Relaxed crystal structures

ZnTh2N2 (I4/mmm), relaxed in r2SCAN:
{"group": "I4/mmm", "cell": {"a": 4.132, "c": 12.453}, "sites": [["Th", "4e", 0, 0, 0.3404], ["Zn", "2a", 0, 0, 0], ["N", "4d", 0, 0.5, 0.25]]}

Mg2Ir2Zn (Immm), relaxed in r2SCAN:
{"group": "Immm", "cell": {"a": 7.735, "b": 5.311, "c": 4.112}, "sites": [["Zn", "2a", 0, 0, 0], ["Mg", "4f", 0.1965, 0.5, 0], ["Ir", "4h", 0, 0.2676, 0.5]]}

Mg2ZnN2 (P63/mmc), relaxed in r2SCAN:
{"group": "P6_3/mmc", "cell": {"a": 3.604, "c": 12.202}, "sites": [["Zn", "2c", "1/3", "2/3", 0.25], ["N", "4f", "1/3", "2/3", 0.101], ["Mg", "4f", "1/3", "2/3", 0.9238]]}

Ir2Be2Zn (I4/mmm), relaxed in r2SCAN:
{"group": "I4/mmm", "cell": {"a": 2.862, "c": 13.941}, "sites": [["Zn", "2a", 0, 0, 0], ["Be", "4e", 0, 0, 0.2076], ["Ir", "4e", 0, 0, 0.3776]]}

Ir2Be2Zn (P4/mbm), relaxed in r2SCAN:
{"group": "P4/mbm", "cell": {"a": 6.246, "c": 2.893}, "sites": [["Zn", "2a", 0, 0, 0], ["Ir", "4h", 0.1657, 0.6657, 0.5], ["Be", "4g", 0.3736, 0.8736, 0]]}

Pt2Be2Zn (P4/mbm), relaxed in revTPSS:
{"group": "P4/mbm", "cell": {"a": 6.597, "c": 2.721}, "sites": [["Zn", "2a", 0, 0, 0], ["Pt", "4h", 0.1692, 0.6692, 0.5], ["Be", "4g", 0.3753, 0.8753, 0]]}

Ir2ZnB2 (I4/mmm), relaxed in revTPSS:
{"group": "I4/mmm", "cell": {"a": 2.773, "c": 14.12}, "sites": [["Zn", "2a", 0, 0, 0], ["B", "4e", 0, 0, 0.2092], ["Ir", "4e", 0, 0, 0.3609]]}

K2ZnO2 (I4/mmm), relaxed in revTPSS:
{"group": "I4/mmm", "cell": {"a": 3.932, "c": 13.286}, "sites": [["K", "4e", 0, 0, 0.3347], ["Zn", "2a", 0, 0, 0], ["O", "4e", 0, 0, 0.1326]]}

Y2Ir2Zn (Immm), relaxed in revTPSS:
{"group": "Immm", "cell": {"a": 8.272, "b": 5.776, "c": 4.107}, "sites": [["Zn", "2a", 0, 0, 0], ["Y", "4f", 0.2033, 0.5, 0], ["Ir", "4h", 0, 0.2686, 0.5]]}

Ir2ZnAl2 (P-3m1), relaxed in r2SCAN:
{"group": "P-3m1", "cell": {"a": 4.196, "c": 5.069}, "sites": [["Zn", "1a", 0, 0, 0], ["Ir", "2d", "1/3", "2/3", 0.1584], ["Al", "2d", "1/3", "2/3", 0.6451]]}

Rh2ZnB2 (I4/mmm), relaxed in revTPSS:
{"group": "I4/mmm", "cell": {"a": 2.905, "c": 12.658}, "sites": [["Rh", "4e", 0, 0, 0.3737], ["Zn", "2a", 0, 0, 0], ["B", "4d", 0, 0.5, 0.25]]}
